Relaxed surfaces of Zr3GaC2 (P63/mmc)

Miller indices refer to the conventional cell with roughly a = 3.3 Å, c = 19.6 Å. A slab's termination, or an adsorbate's site, needn't be the most stable one. Unless it was free, the lattice is the bulk crystal's, which may come from another functional.

A (20-23) slab (32 C, 16 Ga and 48 Zr atoms), relaxed in r2SCAN with the first 55 atoms held:
96
Lattice="3.3447 0 0 1.6724 39.9267 0 0 0 29.819" pbc="T T F"
Ga 3.345 23.772 11.741
Zr 3.345 6.133 11.765
Zr 3.345 16.062 12
Zr 1.672 38.666 12.094
Zr 1.672 21.342 12.188
Ga 1.672 13.633 12.448
Zr 1.672 31.272 12.424
C 3.345 10.049 12.638
C 3.345 37.075 12.729
Zr 3.345 28.527 12.801
C 3.345 19.978 12.873
C 1.672 7.077 12.964
Ga 3.345 3.494 13.154
Zr 1.672 25.781 13.178
Zr 1.672 35.711 13.414
Zr 1.672 18.387 13.508
Zr 1.672 1.064 13.602
Zr 1.672 10.993 13.837
Ga 3.345 33.281 13.861
C 3.345 16.796 14.142
C 1.672 29.697 14.051
Zr 3.345 8.248 14.215
C 1.672 39.626 14.287
C 3.345 26.726 14.378
Zr 1.672 5.503 14.592
Ga 1.672 23.142 14.568
Zr 1.672 15.432 14.827
Zr 3.345 38.035 14.921
Zr 3.345 20.712 15.015
Ga 3.345 13.002 15.275
Zr 3.345 30.641 15.251
C 1.672 9.418 15.465
Zr 1.672 27.896 15.628
C 1.672 36.445 15.556
C 1.672 19.348 15.7
C 3.345 6.447 15.792
Ga 1.672 2.863 15.982
Zr 3.345 25.151 16.005
Zr 3.345 35.08 16.241
Zr 3.345 17.757 16.335
Zr 3.345 0.433 16.429
Zr 3.345 10.363 16.665
Ga 1.672 32.65 16.688
C 3.345 29.067 16.878
Zr 1.672 7.618 17.042
C 1.672 16.166 16.97
C 3.345 38.996 17.114
C 1.672 26.095 17.205
Zr 3.345 4.872 17.419
Ga 3.345 22.511 17.395
Zr 3.345 14.802 17.655
Zr 1.672 37.405 17.749
Zr 1.672 20.082 17.843
Ga 1.672 12.372 18.102
Zr 1.672 30.011 18.078
Zr 1.672 26.95 7.805
Zr 1.672 2.268 8.092
Ga 3.345 4.553 8.47
C 3.345 0.896 8.599
C 3.345 27.988 8.682
Zr 1.672 6.791 9.091
Ga 1.672 24.278 9.126
Zr 3.345 21.919 9.443
Zr 3.345 39.308 9.381
C 1.673 37.715 9.914
C 1.672 20.581 10.027
C 3.345 7.802 10.133
Zr 1.672 29.09 10.098
Zr 3.345 26.36 10.397
Ga 1.672 4.099 10.514
Zr 3.345 36.373 10.574
Zr 3.345 1.73 10.791
Zr 3.345 19.013 10.799
C 3.345 30.25 11.24
C 1.672 17.438 11.331
Ga 1.674 33.923 11.283
C 1.672 0.307 11.454
Zr 1.672 8.859 11.5
C 1.672 27.386 11.578
C 3.345 8.75 18.267
Zr 3.345 27.291 18.336
C 3.345 35.826 18.437
C 3.345 18.706 18.511
C 1.672 5.828 18.609
Zr 1.672 17.131 19.044
Zr 1.672 34.457 18.992
Zr 1.672 9.772 19.445
Ga 3.345 32.1 19.37
Zr 3.345 7.042 19.745
C 3.345 15.564 19.817
C 1.672 28.37 19.762
Zr 1.672 14.224 20.398
Ga 3.345 11.859 20.712
Zr 3.345 29.395 20.659
C 1.672 8.133 21.153
Zr 3.345 9.176 22.035

A (10-19) slab (24 C, 12 Ga and 36 Zr atoms), relaxed in r2SCAN with the first 39 atoms held:
72
Lattice="3.3447 0 0 1.6724 32.5467 0 0 0 29.3637" pbc="T T F"
Zr 3.345 7.025 11.892
Ga 3.345 14.581 12.326
C 1.672 8.645 12.448
Zr 3.345 26.786 12.528
Zr 1.672 1.603 12.702
C 3.345 24.532 12.737
Zr 3.345 10.126 12.817
C 3.345 19.744 12.783
Zr 3.345 22.138 12.76
Zr 3.345 17.489 12.991
C 3.345 3.084 13.072
Ga 3.345 29.694 13.193
Zr 1.672 4.704 13.627
Ga 1.672 12.261 14.06
C 3.345 6.325 14.182
Zr 1.672 24.466 14.262
Zr 1.672 31.829 14.437
C 1.672 17.424 14.517
Zr 1.672 19.818 14.494
C 1.672 22.211 14.471
Zr 1.672 7.806 14.551
Zr 1.672 15.169 14.726
C 1.672 0.764 14.806
Ga 1.672 27.374 14.927
Zr 3.345 2.384 15.361
Ga 3.345 9.941 15.794
C 1.672 4.004 15.916
Zr 3.345 22.146 15.996
Zr 3.345 17.497 16.228
C 3.345 19.891 16.205
Zr 3.345 29.509 16.171
Zr 3.345 5.486 16.285
C 3.345 15.104 16.251
Zr 3.345 12.849 16.46
C 1.672 30.99 16.54
Ga 3.345 25.054 16.661
Zr 1.672 0.064 17.095
Ga 1.672 7.621 17.528
C 3.345 1.684 17.65
Zr 3.345 8.673 7.565
C 1.672 10.08 7.905
Zr 3.345 11.642 8.556
C 1.672 13.312 8.996
Zr 1.672 6.296 9.25
Zr 3.345 14.709 9.395
Ga 3.345 18.422 9.374
C 3.345 7.731 9.59
Zr 3.345 21.908 9.611
Zr 1.672 9.358 10.204
C 3.345 10.974 10.703
Ga 1.672 16.705 10.658
Zr 3.345 3.934 10.99
C 1.672 22.038 10.989
Zr 1.672 12.445 11.14
Zr 1.672 24.473 11.095
C 1.672 5.388 11.304
Zr 1.672 19.77 11.295
C 1.672 26.555 11.276
Zr 1.672 19.876 17.702
C 1.672 17.618 17.926
Zr 1.672 3.107 17.955
C 1.672 12.817 18.01
Zr 1.672 15.207 17.969
Ga 1.672 23.115 18.168
Zr 1.672 10.434 18.394
Ga 3.345 21.463 19.414
Zr 3.345 17.609 19.464
C 3.345 10.77 19.598
Zr 3.345 12.865 19.614
C 3.345 15.339 19.743
Zr 1.672 15.22 21.161
Ga 1.672 17.914 21.706

A (10-19) slab (24 C, 12 Ga and 36 Zr atoms), relaxed in r2SCAN with the first 39 atoms held:
72
Lattice="3.3447 0 0 1.6724 32.5467 0 0 0 29.3637" pbc="T T F"
Zr 3.345 7.025 11.892
Ga 3.345 14.581 12.326
C 1.672 8.645 12.448
Zr 3.345 26.786 12.528
Zr 1.672 1.603 12.702
C 3.345 24.532 12.737
Zr 3.345 10.126 12.817
C 3.345 19.744 12.783
Zr 3.345 22.138 12.76
Zr 3.345 17.489 12.991
C 3.345 3.084 13.072
Ga 3.345 29.694 13.193
Zr 1.672 4.704 13.627
Ga 1.672 12.261 14.06
C 3.345 6.325 14.182
Zr 1.672 24.466 14.262
Zr 1.672 31.829 14.437
C 1.672 17.424 14.517
Zr 1.672 19.818 14.494
C 1.672 22.211 14.471
Zr 1.672 7.806 14.551
Zr 1.672 15.169 14.726
C 1.672 0.764 14.806
Ga 1.672 27.374 14.927
Zr 3.345 2.384 15.361
Ga 3.345 9.941 15.794
C 1.672 4.004 15.916
Zr 3.345 22.146 15.996
Zr 3.345 17.497 16.228
C 3.345 19.891 16.205
Zr 3.345 29.509 16.171
Zr 3.345 5.486 16.285
C 3.345 15.104 16.251
Zr 3.345 12.849 16.46
C 1.672 30.99 16.54
Ga 3.345 25.054 16.661
Zr 1.672 0.064 17.095
Ga 1.672 7.621 17.528
C 3.345 1.684 17.65
Zr 3.345 8.658 7.566
C 1.672 10.062 7.902
Zr 3.345 11.628 8.557
C 1.672 13.28 8.988
Zr 1.672 6.291 9.247
Zr 3.345 14.682 9.405
C 3.345 7.726 9.596
Zr 3.345 21.961 9.637
Zr 1.672 9.351 10.204
C 3.345 10.965 10.707
Ga 1.672 16.658 10.72
Zr 3.345 3.93 10.991
C 1.672 22.059 11.013
Zr 1.672 12.448 11.139
Zr 1.672 24.476 11.121
C 1.672 5.384 11.299
Zr 1.672 19.766 11.261
C 1.672 26.556 11.273
Zr 1.672 19.879 17.701
C 1.672 17.62 17.926
Zr 1.672 3.133 17.999
C 1.672 12.821 18.011
Zr 1.672 15.205 17.97
Ga 1.672 23.139 18.157
Zr 1.672 10.463 18.383
Ga 3.345 5.521 19.06
Ga 3.345 21.489 19.398
Zr 3.345 17.61 19.462
C 3.345 10.775 19.593
Zr 3.345 12.869 19.624
C 3.345 15.344 19.741
Zr 1.672 15.226 21.162
Ga 1.672 17.929 21.695

A (10-13) slab (16 C, 8 Ga and 24 Zr atoms), relaxed in r2SCAN with the first 23 atoms held:
48
Lattice="3.3447 0 0 1.6724 21.3347 0 0 0 28.5794" pbc="T T F"
C 3.345 8.616 11.78
C 1.672 16.11 11.95
Ga 1.672 12.167 12.306
Zr 3.345 14.637 12.35
Zr 1.672 3.773 12.791
Zr 3.345 6.538 12.967
Zr 1.672 9.303 13.143
Ga 1.672 0.909 13.628
Zr 1.672 19.774 13.584
C 3.345 18.301 13.984
C 3.345 4.459 14.154
Zr 1.672 16.615 14.29
C 1.672 7.437 14.425
C 3.345 14.93 14.595
Ga 3.345 10.987 14.951
Zr 1.672 13.457 14.995
Zr 3.345 2.593 15.436
Zr 1.672 5.358 15.612
Zr 3.345 8.123 15.788
Zr 3.345 18.594 16.229
Ga 1.672 21.064 16.274
C 1.672 17.121 16.63
C 1.672 3.28 16.8
Zr 1.672 6.053 7.752
Zr 3.345 0.763 8.365
Ga 1.672 3.156 8.481
C 3.345 20.674 8.709
C 3.345 6.888 8.824
Zr 1.672 19.02 9.143
C 3.345 17.326 9.345
Zr 1.672 15.927 9.738
Zr 3.345 4.942 10.169
Zr 1.672 7.67 10.434
Ga 3.345 2.155 10.875
Zr 3.345 21.008 10.998
C 1.672 19.482 11.338
C 1.672 5.683 11.542
Zr 3.345 17.812 11.701
Zr 3.345 15.475 16.825
Ga 1.672 10.146 16.944
C 3.345 6.228 17.046
C 1.672 13.813 17.287
Zr 3.345 12.387 17.626
Zr 3.345 4.256 18.135
Zr 1.672 7.045 18.41
Ga 3.345 9.58 18.888
C 1.672 5.006 19.717
Zr 3.345 5.813 20.806

A (1 0 -1 12) slab (32 C, 16 Ga and 48 Zr atoms), relaxed in r2SCAN with the first 61 atoms held:
96
Lattice="3.3447 0 0 0 39.8483 0 0 0 30.862" pbc="T T F"
Zr 1.672 38.841 11.749
C 0 26.774 11.944
C 0 0.413 12.309
C 1.672 6.008 12.416
Zr 1.672 17.233 12.693
C 1.672 19.495 12.781
Zr 0 7.428 12.975
Zr 1.672 1.947 13.07
Ga 0 11.909 13.07
Zr 1.672 21.871 13.07
Ga 0 31.834 13.07
Zr 0 36.315 13.166
C 1.672 24.248 13.36
Zr 1.672 26.51 13.447
C 1.672 37.735 13.725
C 0 3.481 13.832
Zr 0 14.706 14.11
C 0 16.969 14.197
Zr 1.672 4.902 14.392
Ga 1.672 9.383 14.487
Zr 0 19.345 14.487
Ga 1.672 29.307 14.487
Zr 0 39.269 14.487
Zr 1.672 33.788 14.582
C 0 21.721 14.776
Zr 0 23.984 14.864
C 0 35.208 15.141
C 1.672 0.955 15.249
Zr 1.672 12.179 15.526
C 1.672 14.442 15.613
Zr 0 2.375 15.808
Ga 0 6.856 15.903
Zr 1.672 16.818 15.903
Ga 0 26.78 15.903
Zr 1.672 36.742 15.903
Zr 0 31.261 15.998
C 1.672 19.194 16.193
Zr 1.672 21.457 16.28
C 1.672 32.682 16.558
C 0 38.276 16.665
Zr 0 9.652 16.943
C 0 11.915 17.03
Zr 1.672 39.697 17.224
Ga 1.672 4.329 17.32
Zr 0 14.291 17.32
Ga 1.672 24.253 17.32
Zr 0 34.215 17.32
Zr 1.672 28.734 17.415
C 0 16.667 17.609
Zr 0 18.93 17.696
C 0 30.155 17.974
C 1.672 35.749 18.081
Zr 1.672 7.126 18.359
C 1.672 9.388 18.446
Zr 0 37.17 18.641
Ga 0 1.802 18.736
Zr 1.672 11.765 18.736
Ga 0 21.727 18.736
Zr 1.672 31.689 18.736
C 1.672 14.141 19.026
Zr 1.672 16.403 19.113
Zr 0 6.667 7.578
C 1.672 8.013 8.095
Zr 1.672 4.097 8.941
Zr 0 9.482 8.949
C 0 5.475 9.467
C 1.672 11.06 9.597
Zr 1.672 22.201 9.98
Zr 0 12.398 10.192
Zr 1.672 7.007 10.284
Zr 0 1.529 10.365
C 1.672 2.931 10.855
C 0 8.541 10.994
Zr 0 19.826 11.284
C 0 22.092 11.37
Zr 1.672 9.953 11.617
Zr 0 4.487 11.662
Ga 1.672 14.202 11.738
Zr 0 24.552 11.693
C 0 33.161 19.493
Ga 1.672 19.871 19.788
C 0 6.88 19.896
Zr 0 4.488 19.982
Zr 0 9.265 20.147
Zr 1.672 34.586 20.051
C 0 11.651 20.46
Zr 0 13.886 20.495
Ga 1.672 38.151 20.701
C 1.672 4.674 21.222
Zr 1.672 6.755 21.48
Ga 0 16.874 21.455
Ga 0 36.381 21.647
C 1.672 9.124 21.882
Zr 1.672 11.381 21.958
Ga 1.672 15.121 22.418
Zr 0 9.068 23.278

A (11-26) slab (28 C, 14 Ga and 42 Zr atoms), relaxed in r2SCAN:
84
Lattice="5.7933 0 0 0 21.9167 0 0 0 25.4076" pbc="T T F"
Zr 0.15 8.442 7.679
Zr 3.699 16.352 7.865
Zr 4.904 5.441 7.986
C 1.853 9.623 8.234
C 0.816 20.758 8.245
C 0.947 6.538 8.432
Ga 3.41 13.606 8.358
C 1.947 17.282 8.392
Ga 5.413 2.74 8.484
Zr 4.895 21.801 8.549
Zr 3.646 10.801 8.583
Zr 0.137 18.825 8.975
Zr 2.85 7.778 9.096
Zr 0.942 15.631 9.314
Zr 1.901 4.701 9.43
C 4.817 9.079 9.512
C 3.996 20.106 9.615
C 4.829 16.824 9.695
C 3.846 5.818 9.868
Zr 2.006 21.145 9.946
Ga 5.446 12.755 10.037
Ga 3.193 1.849 10.115
Zr 0.909 10.186 10.134
Zr 2.944 18.078 10.377
Zr 5.769 7.096 10.566
Zr 3.862 15.026 10.805
Ga 0.147 1.372 10.915
Zr 4.817 4.075 10.923
Ga 2.815 12.319 10.923
C 1.005 19.323 10.983
C 1.932 8.375 11.137
C 1.902 16.04 11.275
C 0.991 5.097 11.405
Zr 4.864 20.455 11.605
Zr 3.844 9.482 11.662
Zr 0.014 17.309 11.897
Zr 2.889 6.364 12.017
Zr 0.95 14.212 12.274
Zr 1.949 3.285 12.38
C 3.879 18.579 12.468
C 4.816 7.623 12.608
Ga 2.783 0.502 12.704
Ga 0.003 11.461 12.704
C 4.816 15.299 12.8
C 3.879 4.343 12.94
Zr 1.949 19.636 13.027
Zr 0.95 8.709 13.134
Zr 2.889 16.558 13.39
Zr 0.014 5.612 13.511
Zr 3.844 13.44 13.746
Zr 4.864 2.466 13.803
C 0.991 17.825 14.003
C 1.902 6.881 14.132
C 1.932 14.546 14.271
C 1.005 3.599 14.425
Ga 2.815 10.602 14.484
Zr 4.817 18.847 14.484
Ga 0.147 21.549 14.492
Zr 3.862 7.896 14.603
Zr 5.769 15.825 14.842
Zr 2.944 4.844 15.031
Zr 0.909 12.736 15.273
Ga 3.193 21.072 15.292
Ga 5.446 10.166 15.371
Zr 2.006 1.777 15.462
C 3.846 17.103 15.539
C 4.829 6.098 15.713
C 3.996 2.816 15.793
C 4.817 13.843 15.895
Zr 1.901 18.22 15.978
Zr 0.942 7.29 16.093
Zr 2.85 15.144 16.311
Zr 0.137 4.096 16.432
Zr 3.646 12.12 16.824
Zr 4.895 1.12 16.859
Ga 5.413 20.181 16.923
C 1.947 5.64 17.016
Ga 3.41 9.315 17.049
C 0.947 16.384 16.976
C 0.816 2.164 17.163
C 1.853 13.298 17.174
Zr 4.904 17.481 17.421
Zr 3.699 6.569 17.543
Zr 0.15 14.479 17.729
